Relaxed structures: R-3m Bi2Te2Se(0001) on P31c Si3N4(10-10)

8 cells of Bi2Te2Se(0001) on 3 of Si3N4(10-10), with [10-10] along [1-210]; the film is strained by +3.8% and −2.2% in the plane and +0.3% along its normal. The learned potential PET-MAD placed the film on the substrate, for up to three pairs of terminations. DFT then relaxed up to 6 Å on each side of the interface, with the rest of the substrate held and the rest of the film rigid, and the same atoms of each slab alone.

The interface (48 Bi, 144 N, 24 Se, 108 Si and 48 Te atoms), relaxed in r2SCAN+rVV10:
372
Lattice="0 7.7442 0 -16.8408 0 0 0 0 64" pbc="T T F"
Si -11.271 0.753 7.428
Si -5.657 0.753 7.428
Si -0.043 0.753 7.428
N -15.243 1.053 7.569
N -9.63 1.053 7.569
N -4.016 1.053 7.569
N -14.652 3.832 7.704
N -9.039 3.832 7.704
N -3.425 3.832 7.704
N -12.565 1.631 7.9
N -6.952 1.631 7.9
N -1.338 1.631 7.9
N -16.761 6.882 7.919
N -11.148 6.882 7.919
N -5.534 6.882 7.919
Si -14.201 2.337 8.052
Si -8.588 2.337 8.052
Si -2.974 2.337 8.052
N -13.89 6.314 8.276
N -8.276 6.314 8.276
N -2.663 6.314 8.276
Si -15.16 7.311 8.53
Si -9.547 7.311 8.53
Si -3.933 7.311 8.53
Si -14.182 4.718 9.019
Si -8.569 4.718 9.019
Si -2.955 4.718 9.019
Si -12.386 6.425 9.039
Si -6.773 6.425 9.039
Si -1.159 6.425 9.039
Si -12.435 1.581 9.718
Si -6.821 1.581 9.718
Si -1.208 1.581 9.718
N -12.495 4.861 9.715
N -6.881 4.861 9.715
N -1.267 4.861 9.715
N -13.948 2.305 9.869
N -8.334 2.305 9.869
N -2.721 2.305 9.869
N -16.674 2.429 10.207
N -11.06 2.429 10.207
N -5.447 2.429 10.207
N -15.256 7.73 10.199
N -12.379 7.704 10.213
N -9.642 7.73 10.199
N -6.766 7.704 10.213
N -4.028 7.73 10.199
N -1.152 7.704 10.213
N -15.373 4.974 10.333
N -9.76 4.974 10.333
N -4.146 4.974 10.333
Si -11.258 4.106 10.644
Si -5.645 4.106 10.644
Si -0.031 4.106 10.644
Si -15.241 1.611 10.731
Si -9.627 1.611 10.731
Si -4.014 1.611 10.731
Si -15.224 6.413 11.283
Si -9.611 6.413 11.283
Si -3.997 6.413 11.283
Si -12.399 7.4 11.886
Si -6.785 7.4 11.886
Si -1.172 7.4 11.886
N -16.618 6.506 12.304
N -13.823 6.502 12.281
N -11.004 6.506 12.304
N -8.209 6.502 12.281
N -5.39 6.506 12.304
N -2.595 6.502 12.281
N -11.543 3.872 12.377
N -5.929 3.872 12.377
N -0.316 3.872 12.377
N -15.311 1.687 12.452
N -9.697 1.687 12.452
N -4.083 1.687 12.452
N -12.504 1.158 12.757
N -6.89 1.158 12.757
N -1.277 1.158 12.757
Si -11.228 2.301 13.027
Si -5.615 2.301 13.027
Si -0.001 2.301 13.027
Si -11.228 5.221 13.412
Si -5.615 5.221 13.412
Si -0.001 5.221 13.412
Si -14.035 1.349 13.577
Si -8.422 1.349 13.577
Si -2.808 1.349 13.577
Si -14.035 6.173 13.961
Si -8.422 6.173 13.961
Si -2.808 6.173 13.961
N -15.311 5.03 14.232
N -9.697 5.03 14.232
N -4.083 5.03 14.232
N -12.504 5.559 14.537
N -6.89 5.559 14.537
N -1.277 5.559 14.537
N -14.35 0 14.612
N -8.736 0 14.612
N -3.123 0 14.612
N -13.816 2.628 14.735
N -8.203 2.628 14.735
N -2.589 2.628 14.735
N -16.623 2.664 14.714
N -11.01 2.664 14.714
N -5.396 2.664 14.714
Si -15.2 3.558 15.148
Si -9.587 3.558 15.148
Si -3.973 3.558 15.148
Si -12.394 2.557 15.726
Si -6.78 2.557 15.726
Si -1.166 2.557 15.726
Si -14.035 0.222 16.298
Si -8.422 0.222 16.298
Si -2.808 0.222 16.298
Si -12.394 5.501 16.27
Si -6.78 5.501 16.27
Si -1.166 5.501 16.27
N -12.504 1.028 16.543
N -6.89 1.028 16.543
N -1.277 1.028 16.543
N -15.197 3.872 16.848
N -12.39 3.872 16.848
N -9.584 3.872 16.848
N -6.777 3.872 16.848
N -3.97 3.872 16.848
N -1.163 3.872 16.848
N -13.816 6.324 16.827
N -8.203 6.324 16.827
N -2.589 6.324 16.827
N -16.623 6.324 16.869
N -11.01 6.324 16.869
N -5.396 6.324 16.869
N -15.311 1.028 17.153
N -9.697 1.028 17.153
N -4.083 1.028 17.153
Si -11.228 0.222 17.397
Si -5.615 0.222 17.397
Si -0.001 0.222 17.397
Si -15.2 5.501 17.426
Si -9.587 5.501 17.426
Si -3.973 5.501 17.426
Si -15.2 2.557 17.969
Si -9.587 2.557 17.969
Si -3.973 2.557 17.969
Si -12.394 3.558 18.547
Si -6.78 3.558 18.547
Si -1.166 3.558 18.547
N -16.623 2.628 18.96
N -11.01 2.628 18.96
N -5.396 2.628 18.96
N -13.816 2.664 18.981
N -8.203 2.664 18.981
N -2.589 2.664 18.981
N -11.543 0 19.083
N -5.929 0 19.083
N -0.316 0 19.083
N -15.311 5.559 19.159
N -9.697 5.559 19.159
N -4.083 5.559 19.159
N -12.504 5.03 19.464
N -6.89 5.03 19.464
N -1.277 5.03 19.464
Si -11.228 6.173 19.734
Si -5.615 6.173 19.734
Si -0.001 6.173 19.734
Si -11.228 1.349 20.118
Si -5.615 1.349 20.118
Si -0.001 1.349 20.118
Si -14.035 5.221 20.284
Si -8.422 5.221 20.284
Si -2.808 5.221 20.284
Si -14.035 2.301 20.668
Si -8.422 2.301 20.668
Si -2.808 2.301 20.668
N -15.311 1.158 20.938
N -9.697 1.158 20.938
N -4.083 1.158 20.938
N -1.255 1.723 21.249
N -12.477 1.722 21.255
N -6.864 1.733 21.257
N -14.329 3.884 21.346
N -3.111 3.881 21.341
N -8.722 3.883 21.356
N -16.629 6.51 21.414
N -13.809 6.501 21.409
N -11.018 6.511 21.42
N -8.201 6.508 21.4
N -5.402 6.499 21.416
N -2.586 6.507 21.402
Si -15.201 7.404 21.821
Si -9.595 7.409 21.837
Si -3.983 7.404 21.819
Si -12.411 6.418 22.437
Si -6.808 6.418 22.413
Si -1.187 6.431 22.413
Si -12.406 1.624 22.99
Si -6.814 1.642 22.988
Si -1.195 1.635 22.973
Si -2.827 4.112 23.047
Si -14.031 4.112 23.06
Si -8.477 4.107 23.084
N -12.552 4.977 23.402
N -6.96 4.968 23.386
N -1.332 4.972 23.361
N -6.822 0 23.479
N -1.222 0.004 23.497
N -13.845 2.448 23.487
N -8.246 2.445 23.533
N -2.619 2.454 23.5
N -15.212 7.72 23.491
N -12.468 7.738 23.51
N -9.565 7.708 23.511
N -3.966 7.72 23.488
N -11.119 2.291 23.899
N -16.75 2.368 23.854
N -5.501 2.364 23.865
Si -15.195 1.598 24.013
Si -3.959 1.586 24.034
N -15.279 4.877 23.981
N -9.689 4.883 24.031
N -4.051 4.886 23.976
Si -9.586 1.566 24.097
Si -5.708 4.696 24.6
Si -0.094 4.688 24.585
Si -11.363 4.722 24.727
Si -15.202 6.456 24.686
Si -9.595 6.462 24.719
Si -3.971 6.462 24.681
Si -6.797 7.317 25.148
Si -12.426 7.345 25.198
Si -1.183 7.309 25.17
N -16.747 6.269 25.398
N -11.129 6.338 25.449
N -5.511 6.286 25.396
Si -0.128 2.2 25.644
Si -5.697 2.215 25.652
Si -11.384 2.279 25.706
N -15.345 1.621 25.754
N -4.084 1.579 25.793
N -2.739 6.841 25.803
N -13.991 6.864 25.815
N -8.34 6.869 25.822
N -9.738 1.572 25.876
N -6.843 1.062 26.039
N -6.021 3.796 26.048
N -0.506 3.777 25.998
N -1.238 1.025 26.128
N -12.541 1.076 26.136
N -11.754 3.817 26.074
Si -14.179 0.697 26.542
Si -8.453 0.707 26.556
Si -2.878 0.67 26.559
Te -0.907 4.459 28.017
Te -5.425 4.49 28.053
Te -13.538 4.501 28.645
Te -15.491 0.587 28.773
Te -9.498 4.57 28.759
Te -11.44 0.512 28.952
Te -7.588 0.634 28.989
Te -3.154 0.751 29.045
Bi -3.11 3.739 30.18
Bi -15.783 3.324 30.299
Bi -7.245 3.367 30.389
Bi -5.216 6.673 30.431
Bi -1.046 6.651 30.417
Bi -11.538 3.129 30.512
Bi -13.57 6.911 30.57
Bi -9.52 6.942 30.724
Se -15.8 5.642 32.233
Se -3.105 5.859 32.242
Se -13.697 1.881 32.299
Se -7.221 5.658 32.32
Se -9.39 1.916 32.352
Se -5.229 1.916 32.367
Se -0.999 1.917 32.372
Se -11.572 5.633 32.427
Bi -15.741 0.503 34.16
Bi -11.53 0.503 34.16
Bi -7.32 0.503 34.16
Bi -3.11 0.503 34.16
Bi -13.636 4.375 34.16
Bi -9.425 4.375 34.16
Bi -5.215 4.375 34.16
Bi -1.005 4.375 34.16
Te -15.741 3.037 35.899
Te -11.531 3.037 35.899
Te -7.321 3.037 35.899
Te -3.11 3.037 35.899
Te -13.636 6.909 35.899
Te -9.426 6.909 35.899
Te -5.215 6.909 35.899
Te -1.005 6.909 35.899
Te -13.636 1.869 39.094
Te -9.426 1.869 39.094
Te -5.216 1.869 39.094
Te -1.006 1.869 39.094
Te -15.741 5.741 39.094
Te -11.531 5.741 39.094
Te -7.321 5.741 39.094
Te -3.111 5.741 39.094
Bi -15.741 0.531 40.836
Bi -11.531 0.531 40.836
Bi -7.321 0.531 40.836
Bi -3.111 0.531 40.836
Bi -13.636 4.403 40.836
Bi -9.426 4.403 40.836
Bi -5.216 4.403 40.836
Bi -1.006 4.403 40.836
Se -15.742 3.099 42.673
Se -11.532 3.099 42.673
Se -7.321 3.099 42.673
Se -3.111 3.099 42.673
Se -13.637 6.971 42.673
Se -9.427 6.971 42.673
Se -5.216 6.971 42.673
Se -1.006 6.971 42.673
Bi -13.636 1.794 44.508
Bi -9.425 1.794 44.508
Bi -5.215 1.794 44.508
Bi -1.005 1.794 44.508
Bi -15.741 5.666 44.508
Bi -11.53 5.666 44.508
Bi -7.32 5.666 44.508
Bi -3.11 5.666 44.508
Te -15.741 0.455 46.247
Te -11.531 0.455 46.247
Te -7.321 0.455 46.247
Te -3.11 0.455 46.247
Te -13.636 4.328 46.247
Te -9.426 4.328 46.247
Te -5.215 4.328 46.247
Te -1.005 4.328 46.247
Te -15.741 3.16 49.443
Te -11.531 3.16 49.443
Te -7.321 3.16 49.443
Te -3.111 3.16 49.443
Te -13.636 7.032 49.443
Te -9.426 7.032 49.443
Te -5.216 7.032 49.443
Te -1.006 7.032 49.443
Bi -13.636 1.821 51.184
Bi -9.426 1.821 51.184
Bi -5.216 1.821 51.184
Bi -1.006 1.821 51.184
Bi -15.741 5.693 51.184
Bi -11.531 5.693 51.184
Bi -7.321 5.693 51.184
Bi -3.111 5.693 51.184
Se -15.736 0.475 53.004
Se -11.526 0.475 53.004
Se -7.316 0.475 53.004
Se -3.106 0.475 53.004
Se -13.631 4.347 53.004
Se -9.421 4.347 53.004
Se -5.211 4.347 53.004
Se -1.001 4.347 53.004
Bi -15.733 3 54.842
Bi -11.523 3 54.842
Bi -7.313 3 54.842
Bi -3.102 3 54.842
Bi -13.628 6.873 54.842
Bi -9.418 6.873 54.842
Bi -5.208 6.873 54.842
Bi -0.997 6.873 54.842
Te -13.626 1.657 56.576
Te -9.416 1.657 56.576
Te -5.206 1.657 56.576
Te -0.996 1.657 56.576
Te -15.731 5.529 56.576
Te -11.521 5.529 56.576
Te -7.311 5.529 56.576
Te -3.101 5.529 56.576

The strained slab of R-3m Bi2Te2Se(0001) alone (48 Bi, 24 Se and 48 Te atoms), relaxed in r2SCAN+rVV10:
120
Lattice="0 7.7442 0 -16.8408 0 0 0 0 40.96" pbc="T T F"
Te -15.666 0.61 6.575
Te -11.456 0.61 6.575
Te -7.246 0.61 6.575
Te -3.036 0.61 6.575
Te -13.561 4.482 6.575
Te -9.351 4.482 6.575
Te -5.141 4.482 6.575
Te -0.931 4.482 6.575
Bi -15.665 3.139 8.315
Bi -11.455 3.139 8.315
Bi -7.245 3.139 8.315
Bi -3.035 3.139 8.315
Bi -13.56 7.011 8.315
Bi -9.35 7.011 8.315
Bi -5.14 7.011 8.315
Bi -0.93 7.011 8.315
Se -13.56 1.792 10.152
Se -9.35 1.792 10.152
Se -5.139 1.792 10.152
Se -0.929 1.792 10.152
Se -15.665 5.664 10.152
Se -11.455 5.664 10.152
Se -7.245 5.664 10.152
Se -3.034 5.664 10.152
Bi -15.666 0.442 11.969
Bi -11.456 0.442 11.969
Bi -7.246 0.442 11.969
Bi -3.035 0.442 11.969
Bi -13.561 4.314 11.969
Bi -9.351 4.314 11.969
Bi -5.141 4.314 11.969
Bi -0.93 4.314 11.969
Te -15.666 2.975 13.708
Te -11.456 2.975 13.708
Te -7.246 2.975 13.708
Te -3.036 2.975 13.708
Te -13.561 6.847 13.708
Te -9.351 6.847 13.708
Te -5.141 6.847 13.708
Te -0.931 6.847 13.708
Te -13.562 1.807 16.903
Te -9.352 1.807 16.903
Te -5.141 1.807 16.903
Te -0.931 1.807 16.903
Te -15.667 5.679 16.903
Te -11.457 5.679 16.903
Te -7.246 5.679 16.903
Te -3.036 5.679 16.903
Bi -15.667 0.469 18.645
Bi -11.456 0.469 18.645
Bi -7.246 0.469 18.645
Bi -3.036 0.469 18.645
Bi -13.562 4.341 18.645
Bi -9.351 4.341 18.645
Bi -5.141 4.341 18.645
Bi -0.931 4.341 18.645
Se -15.667 3.037 20.482
Se -11.457 3.037 20.482
Se -7.247 3.037 20.482
Se -3.037 3.037 20.482
Se -13.562 6.909 20.482
Se -9.352 6.909 20.482
Se -5.142 6.909 20.482
Se -0.932 6.909 20.482
Bi -13.561 1.732 22.317
Bi -9.351 1.732 22.317
Bi -5.141 1.732 22.317
Bi -0.93 1.732 22.317
Bi -15.666 5.604 22.317
Bi -11.456 5.604 22.317
Bi -7.246 5.604 22.317
Bi -3.035 5.604 22.317
Te -15.666 0.394 24.056
Te -11.456 0.394 24.056
Te -7.246 0.394 24.056
Te -3.036 0.394 24.056
Te -13.561 4.266 24.056
Te -9.351 4.266 24.056
Te -5.141 4.266 24.056
Te -0.931 4.266 24.056
Te -15.667 3.098 27.252
Te -11.457 3.098 27.252
Te -7.246 3.098 27.252
Te -3.036 3.098 27.252
Te -13.562 6.97 27.252
Te -9.352 6.97 27.252
Te -5.141 6.97 27.252
Te -0.931 6.97 27.252
Bi -13.562 1.76 28.993
Bi -9.351 1.76 28.993
Bi -5.141 1.76 28.993
Bi -0.931 1.76 28.993
Bi -15.667 5.632 28.993
Bi -11.456 5.632 28.993
Bi -7.246 5.632 28.993
Bi -3.036 5.632 28.993
Se -15.662 0.413 30.813
Se -11.451 0.413 30.813
Se -7.241 0.413 30.813
Se -3.031 0.413 30.813
Se -13.557 4.285 30.813
Se -9.346 4.285 30.813
Se -5.136 4.285 30.813
Se -0.926 4.285 30.813
Bi -15.658 2.939 32.651
Bi -11.448 2.939 32.651
Bi -7.238 2.939 32.651
Bi -3.028 2.939 32.651
Bi -13.553 6.811 32.651
Bi -9.343 6.811 32.651
Bi -5.133 6.811 32.651
Bi -0.923 6.811 32.651
Te -13.552 1.595 34.385
Te -9.341 1.595 34.385
Te -5.131 1.595 34.385
Te -0.921 1.595 34.385
Te -15.657 5.468 34.385
Te -11.447 5.468 34.385
Te -7.236 5.468 34.385
Te -3.026 5.468 34.385

The interface (48 Bi, 144 N, 24 Se, 108 Si and 48 Te atoms), relaxed in r2SCAN+rVV10:
372
Lattice="0 7.7442 0 -16.8408 0 0 0 0 64" pbc="T T F"
N -15.998 6.242 6.501
N -10.384 6.242 6.501
N -4.771 6.242 6.501
N -15.323 1.291 6.684
N -9.709 1.291 6.684
N -4.096 1.291 6.684
N -14.057 3.973 7.082
N -8.443 3.973 7.082
N -2.829 3.973 7.082
Si -16.163 0.008 7.192
Si -10.549 0.008 7.192
Si -4.936 0.008 7.192
Si -15.002 5.329 7.383
Si -9.388 5.329 7.383
Si -3.775 5.329 7.383
Si -15.087 2.566 7.693
Si -9.474 2.566 7.693
Si -3.86 2.566 7.693
Si -12.681 3.574 8.351
Si -7.068 3.574 8.351
Si -1.454 3.574 8.351
N -16.703 2.799 8.588
N -11.09 2.799 8.588
N -5.476 2.799 8.588
N -11.396 0 8.734
N -5.782 0 8.734
N -0.168 0 8.734
N -13.826 2.407 8.891
N -8.212 2.407 8.891
N -2.599 2.407 8.891
N -15.297 5.553 9.057
N -9.683 5.553 9.057
N -4.07 5.553 9.057
N -12.568 5.07 9.256
N -6.954 5.07 9.256
N -1.34 5.07 9.256
Si -11.244 6.179 9.511
Si -5.631 6.179 9.511
Si -0.017 6.179 9.511
Si -11.261 1.431 9.779
Si -5.647 1.431 9.779
Si -0.034 1.431 9.779
Si -14.044 5.232 10.174
Si -8.431 5.232 10.174
Si -2.817 5.232 10.174
Si -14.056 2.238 10.54
Si -8.442 2.238 10.54
Si -2.828 2.238 10.54
N -15.398 1.181 10.753
N -9.785 1.181 10.753
N -4.171 1.181 10.753
N -12.493 1.651 11.04
N -6.88 1.651 11.04
N -1.266 1.651 11.04
N -14.347 3.848 11.144
N -8.733 3.848 11.144
N -3.12 3.848 11.144
N -16.66 6.541 11.199
N -11.046 6.541 11.199
N -5.433 6.541 11.199
N -13.847 6.516 11.293
N -8.233 6.516 11.293
N -2.62 6.516 11.293
Si -15.254 7.454 11.655
Si -9.64 7.454 11.655
Si -4.027 7.454 11.655
Si -12.394 6.429 12.241
Si -6.78 6.429 12.241
Si -1.166 6.429 12.241
Si -12.394 1.629 12.784
Si -6.78 1.629 12.784
Si -1.166 1.629 12.784
Si -14.035 4.094 12.812
Si -8.422 4.094 12.812
Si -2.808 4.094 12.812
N -12.504 4.9 13.057
N -6.89 4.9 13.057
N -1.277 4.9 13.057
N -13.816 2.452 13.341
N -8.203 2.452 13.341
N -2.589 2.452 13.341
N -15.197 0 13.362
N -12.39 0 13.362
N -9.584 0 13.362
N -6.777 0 13.362
N -3.97 0 13.362
N -1.163 0 13.362
N -16.623 2.452 13.383
N -11.01 2.452 13.383
N -5.396 2.452 13.383
N -15.311 4.9 13.667
N -9.697 4.9 13.667
N -4.083 4.9 13.667
Si -15.2 1.629 13.94
Si -9.587 1.629 13.94
Si -3.973 1.629 13.94
Si -11.228 4.094 13.912
Si -5.615 4.094 13.912
Si -0.001 4.094 13.912
Si -15.2 6.429 14.483
Si -9.587 6.429 14.483
Si -3.973 6.429 14.483
Si -12.394 7.431 15.061
Si -6.78 7.431 15.061
Si -1.166 7.431 15.061
N -16.623 6.5 15.475
N -13.816 6.536 15.496
N -11.01 6.5 15.475
N -8.203 6.536 15.496
N -5.396 6.5 15.475
N -2.589 6.536 15.496
N -11.543 3.872 15.598
N -5.929 3.872 15.598
N -0.316 3.872 15.598
N -15.311 1.687 15.673
N -9.697 1.687 15.673
N -4.083 1.687 15.673
N -12.504 1.158 15.978
N -6.89 1.158 15.978
N -1.277 1.158 15.978
Si -11.228 2.301 16.248
Si -5.615 2.301 16.248
Si -0.001 2.301 16.248
Si -11.228 5.221 16.632
Si -5.615 5.221 16.632
Si -0.001 5.221 16.632
Si -14.035 1.349 16.798
Si -8.422 1.349 16.798
Si -2.808 1.349 16.798
Si -14.035 6.173 17.182
Si -8.422 6.173 17.182
Si -2.808 6.173 17.182
N -15.311 5.03 17.453
N -9.697 5.03 17.453
N -4.083 5.03 17.453
N -14.35 0 17.833
N -8.736 0 17.833
N -3.123 0 17.833
N -12.504 5.559 17.758
N -6.89 5.559 17.758
N -1.277 5.559 17.758
N -16.623 2.664 17.935
N -11.01 2.664 17.935
N -5.396 2.664 17.935
N -13.816 2.628 17.956
N -8.203 2.628 17.956
N -2.589 2.628 17.956
Si -15.2 3.558 18.369
Si -9.587 3.558 18.369
Si -3.973 3.558 18.369
Si -12.394 2.557 18.947
Si -6.78 2.557 18.947
Si -1.166 2.557 18.947
Si -14.035 0.222 19.519
Si -8.422 0.222 19.519
Si -2.808 0.222 19.519
Si -12.394 5.501 19.49
Si -6.78 5.501 19.49
Si -1.166 5.501 19.49
N -12.504 1.028 19.763
N -6.89 1.028 19.763
N -1.277 1.028 19.763
N -13.816 6.324 20.048
N -8.203 6.324 20.048
N -2.589 6.324 20.048
N -15.197 3.872 20.069
N -12.39 3.872 20.069
N -9.584 3.872 20.069
N -6.777 3.872 20.069
N -3.97 3.872 20.069
N -1.163 3.872 20.069
N -16.623 6.324 20.09
N -11.01 6.324 20.09
N -5.396 6.324 20.09
N -15.311 1.028 20.374
N -9.697 1.028 20.374
N -4.083 1.028 20.374
Si -11.228 0.222 20.618
Si -5.615 0.222 20.618
Si -0.001 0.222 20.618
Si -15.2 5.501 20.647
Si -9.587 5.501 20.647
Si -3.973 5.501 20.647
Si -15.233 2.566 21.184
Si -9.62 2.566 21.184
Si -4.003 2.566 21.186
Si -12.47 3.582 21.776
Si -6.857 3.581 21.776
Si -1.243 3.583 21.777
N -16.677 2.644 22.142
N -11.063 2.644 22.145
N -5.449 2.644 22.142
N -13.88 2.677 22.231
N -8.268 2.675 22.232
N -2.654 2.679 22.24
N -11.532 7.72 22.292
N -5.915 7.718 22.289
N -0.307 7.719 22.289
N -15.31 5.521 22.392
N -9.696 5.52 22.395
N -4.078 5.516 22.393
N -12.602 5.055 22.683
N -6.989 5.054 22.682
N -1.374 5.054 22.684
Si -11.258 6.109 22.899
Si -5.64 6.105 22.89
Si -0.031 6.109 22.896
Si -11.256 1.359 23.267
Si -5.635 1.357 23.261
Si -0.028 1.357 23.263
Si -14.081 5.309 23.648
Si -8.466 5.305 23.652
Si -2.849 5.303 23.659
Si -14.071 2.315 23.916
Si -8.455 2.309 23.918
Si -2.834 2.317 23.929
N -15.391 1.212 24.192
N -9.78 1.21 24.201
N -4.161 1.215 24.198
N -12.516 1.681 24.38
N -6.899 1.672 24.369
N -1.282 1.671 24.383
N -16.641 6.273 24.549
N -5.406 6.267 24.54
N -11.031 6.271 24.554
N -14.214 3.879 24.703
N -8.589 3.874 24.707
N -2.962 3.879 24.726
N -13.914 6.676 24.834
N -8.301 6.67 24.848
N -2.682 6.674 24.844
Si -4.271 7.448 25.089
Si -15.501 7.452 25.095
Si -9.895 7.45 25.104
Si -6.677 6.445 25.724
Si -12.31 6.454 25.735
Si -1.065 6.458 25.741
Si -6.577 1.459 26.035
Si -12.211 1.469 26.052
Si -0.935 1.479 26.051
Si -13.385 3.908 26.243
Si -7.734 3.894 26.236
N -11.274 0.108 26.345
N -5.64 0.101 26.324
N -0.006 0.111 26.339
Si -2.127 3.918 26.276
N -12.588 5.208 26.776
N -6.924 5.189 26.76
N -1.332 5.226 26.799
N -13.183 2.409 26.935
N -7.549 2.39 26.926
N -1.881 2.42 26.956
Te -16.006 3.917 29.632
Te -13.92 0.043 29.666
Te -1.338 0.033 29.71
Te -9.683 0.088 29.745
Te -3.464 3.964 29.717
Te -5.528 0.075 29.791
Te -11.756 3.928 29.759
Te -7.649 3.982 29.857
Bi -13.93 2.598 31.405
Bi -1.296 2.588 31.387
Bi -16.028 6.453 31.41
Bi -11.822 6.475 31.438
Bi -9.73 2.615 31.537
Bi -5.514 2.606 31.508
Bi -7.626 6.502 31.528
Bi -3.409 6.478 31.487
Se -16.048 1.248 33.249
Se -11.857 1.248 33.32
Se -3.37 1.285 33.285
Se -13.937 5.129 33.265
Se -5.502 5.146 33.334
Se -1.279 5.126 33.274
Se -9.745 5.152 33.329
Se -7.593 1.289 33.358
Bi -16.034 3.796 35.135
Bi -11.824 3.796 35.135
Bi -7.614 3.796 35.135
Bi -3.404 3.796 35.135
Bi -13.929 7.668 35.135
Bi -9.719 7.668 35.135
Bi -5.509 7.668 35.135
Bi -1.299 7.668 35.135
Te -13.93 2.458 36.875
Te -9.719 2.458 36.875
Te -5.509 2.458 36.875
Te -1.299 2.458 36.875
Te -16.035 6.33 36.875
Te -11.824 6.33 36.875
Te -7.614 6.33 36.875
Te -3.404 6.33 36.875
Te -16.035 1.29 40.07
Te -11.825 1.29 40.07
Te -7.615 1.29 40.07
Te -3.404 1.29 40.07
Te -13.93 5.162 40.07
Te -9.72 5.162 40.07
Te -5.51 5.162 40.07
Te -1.299 5.162 40.07
Bi -16.035 3.824 41.811
Bi -11.825 3.824 41.811
Bi -7.614 3.824 41.811
Bi -3.404 3.824 41.811
Bi -13.93 7.696 41.811
Bi -9.72 7.696 41.811
Bi -5.509 7.696 41.811
Bi -1.299 7.696 41.811
Se -13.93 2.52 43.648
Se -9.72 2.52 43.648
Se -5.51 2.52 43.648
Se -1.3 2.52 43.648
Se -16.035 6.392 43.648
Se -11.825 6.392 43.648
Se -7.615 6.392 43.648
Se -3.405 6.392 43.648
Bi -16.034 1.215 45.483
Bi -11.824 1.215 45.483
Bi -7.614 1.215 45.483
Bi -3.404 1.215 45.483
Bi -13.929 5.087 45.483
Bi -9.719 5.087 45.483
Bi -5.509 5.087 45.483
Bi -1.299 5.087 45.483
Te -16.035 3.748 47.223
Te -11.824 3.748 47.223
Te -7.614 3.748 47.223
Te -3.404 3.748 47.223
Te -13.93 7.62 47.223
Te -9.719 7.62 47.223
Te -5.509 7.62 47.223
Te -1.299 7.62 47.223
Te -13.93 2.58 50.418
Te -9.72 2.58 50.418
Te -5.51 2.58 50.418
Te -1.299 2.58 50.418
Te -16.035 6.453 50.418
Te -11.825 6.453 50.418
Te -7.615 6.453 50.418
Te -3.404 6.453 50.418
Bi -16.035 1.242 52.159
Bi -11.825 1.242 52.159
Bi -7.614 1.242 52.159
Bi -3.404 1.242 52.159
Bi -13.93 5.114 52.159
Bi -9.72 5.114 52.159
Bi -5.509 5.114 52.159
Bi -1.299 5.114 52.159
Se -16.03 3.768 53.98
Se -11.82 3.768 53.98
Se -7.609 3.768 53.98
Se -3.399 3.768 53.98
Se -13.925 7.64 53.98
Se -9.714 7.64 53.98
Se -5.504 7.64 53.98
Se -1.294 7.64 53.98
Bi -13.921 2.421 55.817
Bi -9.711 2.421 55.817
Bi -5.501 2.421 55.817
Bi -1.291 2.421 55.817
Bi -16.027 6.293 55.817
Bi -11.816 6.293 55.817
Bi -7.606 6.293 55.817
Bi -3.396 6.293 55.817
Te -16.025 1.078 57.551
Te -11.815 1.078 57.551
Te -7.604 1.078 57.551
Te -3.394 1.078 57.551
Te -13.92 4.95 57.551
Te -9.71 4.95 57.551
Te -5.499 4.95 57.551
Te -1.289 4.95 57.551
